Relaxed structures from a DFT study of these cases:
- interstitial S in Cu (Fm-3m)
- a neutral Cu vacancy in Cu (Fm-3m)
- S trapped at a vacancy in Cu (Fm-3m)
- S migration by the interstitial mechanism in Cu (Fm-3m)

They can include metastable forms, forms that only their symmetry keeps from distorting, and reference structures, such as a clean host or a free molecule. Many lattices were held, and may come from another functional. Learned potentials proposed many of the starting structures, and made any amorphous part.

A supercell (108 Cu and 1 S atoms), relaxed in r2SCAN:
109
Lattice="0 0 10.7382 10.7382 0 0 0 10.7382 0" pbc="T T T"
Cu 3.644 1.313 1.726
Cu 1.363 3.655 1.729
Cu 10.675 1.726 1.791
Cu 7.184 1.752 1.792
Cu 5.595 3.622 1.758
Cu 8.951 3.577 1.793
Cu 7.207 5.412 1.794
Cu 10.633 5.469 1.794
Cu 3.602 5.568 1.765
Cu 1.754 7.183 1.793
Cu 5.407 7.192 1.794
Cu 8.93 7.189 1.795
Cu 7.193 8.923 1.794
Cu 10.705 8.932 1.795
Cu 3.579 8.953 1.791
Cu 5.479 10.625 1.792
Cu 1.716 10.657 1.791
Cu 8.936 10.708 1.794
S 3.439 3.385 1.946
Cu 1.801 1.796 3.573
Cu 5.385 1.764 3.603
Cu 8.939 1.769 3.601
Cu 7.187 3.576 3.62
Cu 10.671 3.58 3.647
Cu 1.759 5.391 3.613
Cu 5.404 5.403 3.624
Cu 8.936 5.392 3.615
Cu 3.577 7.183 3.616
Cu 7.174 7.172 3.603
Cu 10.718 7.174 3.604
Cu 1.767 8.935 3.604
Cu 5.395 8.931 3.613
Cu 8.949 8.95 3.598
Cu 7.174 10.72 3.603
Cu 10.731 10.731 3.595
Cu 3.581 10.656 3.656
Cu 3.637 3.656 4.022
Cu 3.581 1.721 5.439
Cu 7.173 1.768 5.388
Cu 10.732 1.776 5.376
Cu 1.718 3.581 5.443
Cu 8.935 3.575 5.401
Cu 7.177 5.39 5.396
Cu 10.715 5.387 5.393
Cu 1.765 7.174 5.391
Cu 5.392 7.176 5.396
Cu 8.947 7.174 5.389
Cu 3.576 8.93 5.404
Cu 7.175 8.948 5.388
Cu 10.725 8.953 5.383
Cu 1.776 10.73 5.378
Cu 5.388 10.717 5.391
Cu 8.952 10.728 5.382
Cu 5.468 3.576 5.473
Cu 3.576 5.474 5.477
Cu 1.769 1.769 7.169
Cu 5.393 1.758 7.173
Cu 8.95 1.774 7.159
Cu 3.577 3.577 7.155
Cu 7.19 3.575 7.18
Cu 10.705 3.575 7.174
Cu 1.755 5.393 7.173
Cu 5.399 5.397 7.175
Cu 8.944 5.384 7.163
Cu 3.575 7.19 7.181
Cu 7.174 7.173 7.164
Cu 10.719 7.175 7.162
Cu 1.772 8.95 7.16
Cu 5.386 8.945 7.163
Cu 8.948 8.95 7.16
Cu 3.576 10.706 7.173
Cu 7.175 10.722 7.161
Cu 10.726 10.728 7.157
Cu 3.576 1.754 8.923
Cu 7.173 1.769 8.935
Cu 10.721 1.768 8.936
Cu 1.75 3.576 8.922
Cu 5.409 3.575 8.909
Cu 8.931 3.575 8.92
Cu 3.574 5.411 8.903
Cu 7.172 5.387 8.935
Cu 10.712 5.391 8.931
Cu 1.767 7.173 8.935
Cu 5.388 7.171 8.935
Cu 8.944 7.174 8.934
Cu 3.575 8.925 8.917
Cu 7.174 8.944 8.934
Cu 10.72 8.949 8.934
Cu 1.767 10.72 8.934
Cu 5.392 10.713 8.93
Cu 8.948 10.722 8.934
Cu 3.606 3.621 10.52
Cu 10.638 3.576 10.644
Cu 3.577 10.627 10.63
Cu 5.401 1.748 10.706
Cu 1.766 1.761 10.725
Cu 8.937 1.758 10.717
Cu 7.202 3.574 10.696
Cu 1.745 5.405 10.703
Cu 5.404 5.404 10.703
Cu 8.934 5.397 10.709
Cu 3.575 7.193 10.7
Cu 7.173 7.171 10.72
Cu 10.712 7.178 10.717
Cu 1.757 8.933 10.714
Cu 5.399 8.929 10.709
Cu 8.946 8.946 10.723
Cu 7.178 10.713 10.716
Cu 10.718 10.718 10.722

A supercell (108 Cu and 1 S atoms), relaxed in r2SCAN:
109
Lattice="0 0 10.7382 10.7382 0 0 0 10.7382 0" pbc="T T T"
S 1.84 1.812 1.733
Cu 3.958 1.782 1.811
Cu 7.153 1.791 1.792
Cu 10.436 1.788 1.806
Cu 5.436 3.649 1.792
Cu 8.89 3.634 1.793
Cu 1.774 3.934 1.81
Cu 3.643 5.43 1.792
Cu 7.164 5.402 1.79
Cu 10.667 5.437 1.791
Cu 1.791 7.155 1.792
Cu 5.401 7.162 1.79
Cu 8.918 7.163 1.79
Cu 3.636 8.889 1.792
Cu 7.165 8.918 1.79
Cu 10.679 8.884 1.791
Cu 1.779 10.417 1.806
Cu 5.44 10.664 1.79
Cu 8.89 10.686 1.792
Cu 8.886 1.792 3.637
Cu 3.608 3.607 3.605
Cu 7.162 3.61 3.609
Cu 10.707 3.612 3.61
Cu 5.388 5.389 3.601
Cu 8.931 5.389 3.6
Cu 3.609 7.16 3.608
Cu 7.161 7.162 3.596
Cu 10.708 7.161 3.609
Cu 1.792 8.882 3.641
Cu 5.388 8.931 3.6
Cu 8.933 8.934 3.598
Cu 3.61 10.709 3.607
Cu 7.163 10.708 3.609
Cu 10.709 10.708 3.609
Cu 5.446 1.791 3.656
Cu 1.79 5.441 3.651
Cu 1.778 1.788 3.879
Cu 3.635 1.791 5.42
Cu 7.165 1.79 5.404
Cu 10.683 1.792 5.423
Cu 1.791 3.638 5.422
Cu 5.388 3.6 5.39
Cu 8.932 3.599 5.388
Cu 3.599 5.388 5.389
Cu 7.16 5.387 5.389
Cu 10.715 5.39 5.39
Cu 1.79 7.163 5.403
Cu 5.385 7.161 5.389
Cu 8.933 7.162 5.388
Cu 3.597 8.932 5.388
Cu 7.161 8.934 5.388
Cu 10.717 8.933 5.387
Cu 1.792 10.685 5.421
Cu 5.388 10.715 5.39
Cu 8.933 10.717 5.387
Cu 1.79 1.791 7.16
Cu 5.402 1.79 7.157
Cu 8.917 1.79 7.153
Cu 3.605 3.606 7.156
Cu 7.16 3.594 7.163
Cu 10.709 3.608 7.156
Cu 1.789 5.403 7.156
Cu 5.384 5.385 7.165
Cu 8.933 5.385 7.163
Cu 3.592 7.161 7.164
Cu 7.16 7.161 7.164
Cu 10.719 7.162 7.162
Cu 1.789 8.918 7.154
Cu 5.383 8.934 7.164
Cu 8.934 8.935 7.162
Cu 3.606 10.711 7.156
Cu 7.16 10.72 7.162
Cu 10.709 10.709 7.154
Cu 3.644 1.79 8.876
Cu 7.164 1.789 8.921
Cu 10.66 1.789 8.869
Cu 1.788 3.648 8.874
Cu 5.384 3.596 8.935
Cu 8.931 3.596 8.934
Cu 3.594 5.384 8.936
Cu 7.159 5.384 8.937
Cu 10.716 5.386 8.934
Cu 1.788 7.162 8.922
Cu 5.382 7.16 8.937
Cu 8.933 7.161 8.937
Cu 3.594 8.933 8.935
Cu 7.159 8.935 8.937
Cu 10.717 8.932 8.933
Cu 1.788 10.664 8.871
Cu 5.385 10.717 8.934
Cu 8.932 10.717 8.934
Cu 1.769 1.78 10.355
Cu 5.431 1.789 10.672
Cu 8.894 1.79 10.69
Cu 3.595 3.595 10.716
Cu 7.161 3.604 10.712
Cu 10.711 3.602 10.711
Cu 1.788 5.427 10.678
Cu 5.383 5.384 10.718
Cu 8.932 5.386 10.718
Cu 3.603 7.16 10.712
Cu 7.159 7.161 10.721
Cu 10.71 7.16 10.711
Cu 1.789 8.891 10.686
Cu 5.384 8.934 10.718
Cu 8.933 8.934 10.72
Cu 3.598 10.714 10.712
Cu 7.162 10.711 10.711
Cu 10.709 10.709 10.709

A supercell (108 Cu and 1 S atoms), relaxed in r2SCAN:
109
Lattice="0 0 10.7382 10.7382 0 0 0 10.7382 0" pbc="T T T"
Cu 3.613 10.734 -0.001
S 2.17 1.769 1.782
Cu 4.244 1.796 1.791
Cu 7.116 1.791 1.791
Cu 10.632 1.792 1.794
Cu 8.935 3.593 1.792
Cu 5.501 3.73 1.79
Cu 1.702 3.865 1.794
Cu 3.622 5.408 1.791
Cu 7.212 5.414 1.791
Cu 10.676 5.44 1.792
Cu 1.794 7.16 1.793
Cu 5.404 7.158 1.791
Cu 8.935 7.156 1.792
Cu 3.624 8.905 1.792
Cu 7.21 8.9 1.79
Cu 10.666 8.866 1.793
Cu 1.691 10.425 1.798
Cu 5.497 10.59 1.792
Cu 8.935 10.719 1.792
Cu 8.934 1.79 3.596
Cu 3.621 3.58 3.581
Cu 7.188 3.612 3.614
Cu 10.704 3.619 3.621
Cu 1.797 5.416 3.632
Cu 5.393 5.394 3.604
Cu 8.942 5.391 3.605
Cu 3.605 7.157 3.598
Cu 7.166 7.16 3.601
Cu 10.721 7.157 3.615
Cu 1.796 8.891 3.639
Cu 5.392 8.926 3.604
Cu 8.94 8.928 3.606
Cu 3.617 10.731 3.582
Cu 7.187 10.706 3.612
Cu 10.703 10.699 3.622
Cu 5.499 1.79 3.729
Cu 1.699 1.794 3.876
Cu 3.623 1.79 5.41
Cu 7.21 1.79 5.415
Cu 10.673 1.789 5.445
Cu 1.797 3.633 5.419
Cu 5.393 3.602 5.395
Cu 8.941 3.603 5.392
Cu 3.599 5.376 5.378
Cu 7.164 5.389 5.391
Cu 10.729 5.391 5.393
Cu 1.8 7.157 5.398
Cu 5.381 7.16 5.387
Cu 8.941 7.161 5.392
Cu 3.598 8.94 5.379
Cu 7.163 8.931 5.39
Cu 10.73 8.929 5.393
Cu 1.797 10.688 5.418
Cu 5.391 10.713 5.395
Cu 8.941 10.712 5.393
Cu 1.794 1.792 7.16
Cu 5.404 1.79 7.161
Cu 8.935 1.789 7.159
Cu 3.604 3.596 7.16
Cu 7.167 3.599 7.161
Cu 10.722 3.613 7.159
Cu 1.8 5.396 7.16
Cu 5.381 5.386 7.161
Cu 8.942 5.39 7.162
Cu 3.593 7.16 7.162
Cu 7.161 7.162 7.163
Cu 10.736 7.162 7.163
Cu 1.8 8.925 7.161
Cu 5.38 8.934 7.162
Cu 8.942 8.931 7.163
Cu 3.603 10.719 7.161
Cu 7.165 10.716 7.162
Cu 10.723 10.705 7.161
Cu 3.622 1.791 8.909
Cu 7.211 1.789 8.902
Cu 10.67 1.791 8.868
Cu 1.795 3.636 8.895
Cu 5.392 3.603 8.926
Cu 8.942 3.603 8.929
Cu 3.597 5.378 8.941
Cu 7.164 5.389 8.932
Cu 10.73 5.392 8.93
Cu 1.8 7.159 8.926
Cu 5.38 7.161 8.934
Cu 8.942 7.162 8.932
Cu 3.595 8.941 8.942
Cu 7.163 8.933 8.934
Cu 10.732 8.931 8.932
Cu 1.796 10.689 8.9
Cu 5.389 10.714 8.929
Cu 8.942 10.713 8.931
Cu 1.693 1.798 10.434
Cu 5.499 1.791 10.589
Cu 8.936 1.79 10.72
Cu 3.619 3.583 10.731
Cu 7.188 3.611 10.706
Cu 10.703 3.619 10.701
Cu 1.796 5.416 10.691
Cu 5.392 5.394 10.713
Cu 8.942 5.391 10.714
Cu 3.604 7.159 10.719
Cu 7.166 7.161 10.717
Cu 10.722 7.159 10.707
Cu 1.796 8.895 10.689
Cu 5.39 8.928 10.715
Cu 8.942 8.93 10.715
Cu 7.187 10.708 10.709
Cu 10.705 10.701 10.703

A supercell (107 Cu and 1 S atoms), relaxed in r2SCAN:
108
Lattice="0 0 10.7382 10.7382 0 0 0 10.7382 0" pbc="T T T"
Cu 3.608 -0.001 0
Cu 7.129 0 0
Cu 1.813 1.812 -0.001
Cu 5.369 1.802 0
Cu 8.927 1.811 0
Cu 0 3.607 0
Cu 3.585 3.585 0
Cu 7.153 3.584 0
Cu 1.803 5.369 0
Cu 5.369 5.368 0
Cu 8.935 5.368 0
Cu 0 7.128 0
Cu 3.586 7.152 0
Cu 7.152 7.152 0
Cu 1.813 8.925 0
Cu 5.37 8.935 0
Cu 8.924 8.924 0
Cu 5.37 -0.001 1.803
Cu 0.001 1.811 1.812
Cu 3.581 1.793 1.794
Cu 7.159 1.794 1.794
Cu 1.794 3.579 1.794
Cu 5.369 3.581 1.795
Cu 8.945 3.58 1.794
Cu 0 5.368 1.803
Cu 3.582 5.368 1.795
Cu 7.156 5.367 1.795
Cu 1.795 7.157 1.795
Cu 5.369 7.155 1.796
Cu 8.943 7.156 1.795
Cu 0 8.925 1.813
Cu 3.581 8.943 1.794
Cu 7.158 8.943 1.794
Cu 1.812 10.737 1.812
Cu 8.925 10.737 1.813
Cu 0 -0.001 3.608
Cu 3.586 -0.001 3.585
Cu 7.153 -0.001 3.586
Cu 1.795 1.794 3.58
Cu 5.369 1.795 3.582
Cu 8.944 1.794 3.581
Cu 0 3.584 3.585
Cu 3.582 3.581 3.581
Cu 7.157 3.581 3.582
Cu 1.796 5.368 3.582
Cu 5.369 5.368 3.583
Cu 8.943 5.367 3.582
Cu 0 7.151 3.586
Cu 3.582 7.156 3.582
Cu 7.157 7.156 3.582
Cu 1.794 8.943 3.58
Cu 5.369 8.943 3.582
Cu 8.944 8.943 3.581
Cu 1.803 -0.001 5.369
Cu 5.369 -0.001 5.369
Cu 8.935 -0.001 5.369
Cu 0 1.802 5.369
Cu 3.582 1.795 5.369
Cu 7.156 1.795 5.369
Cu 1.796 3.581 5.369
Cu 5.369 3.583 5.369
Cu 8.943 3.581 5.369
Cu 0 5.368 5.369
Cu 3.584 5.368 5.369
Cu 7.155 5.368 5.369
Cu 1.796 7.155 5.369
Cu 5.369 7.154 5.369
Cu 8.943 7.155 5.369
Cu 0 8.934 5.369
Cu 3.582 8.943 5.369
Cu 7.156 8.942 5.369
Cu 0 -0.001 7.129
Cu 3.585 -0.001 7.152
Cu 7.153 -0.001 7.153
Cu 1.795 1.794 7.157
Cu 5.369 1.795 7.157
Cu 8.944 1.794 7.157
Cu 0 3.585 7.153
Cu 3.582 3.581 7.157
Cu 7.157 3.581 7.157
Cu 1.796 5.368 7.156
Cu 5.369 5.368 7.155
Cu 8.943 5.367 7.156
Cu 0 7.152 7.152
Cu 3.582 7.156 7.156
Cu 7.156 7.156 7.156
Cu 1.794 8.943 7.157
Cu 5.369 8.943 7.156
Cu 8.944 8.943 7.157
Cu 5.369 -0.001 8.935
Cu 0.001 1.812 8.926
Cu 3.58 1.793 8.944
Cu 7.158 1.794 8.943
Cu 1.794 3.58 8.944
Cu 5.369 3.581 8.943
Cu 8.945 3.58 8.944
Cu 0 5.368 8.935
Cu 3.582 5.368 8.943
Cu 7.156 5.367 8.943
Cu 1.795 7.157 8.943
Cu 5.369 7.155 8.943
Cu 8.943 7.156 8.943
Cu -0.001 8.924 8.925
Cu 3.581 8.944 8.944
Cu 7.158 8.943 8.944
Cu 1.813 10.737 8.926
Cu 8.925 10.737 8.925
S 10.728 10.726 10.736
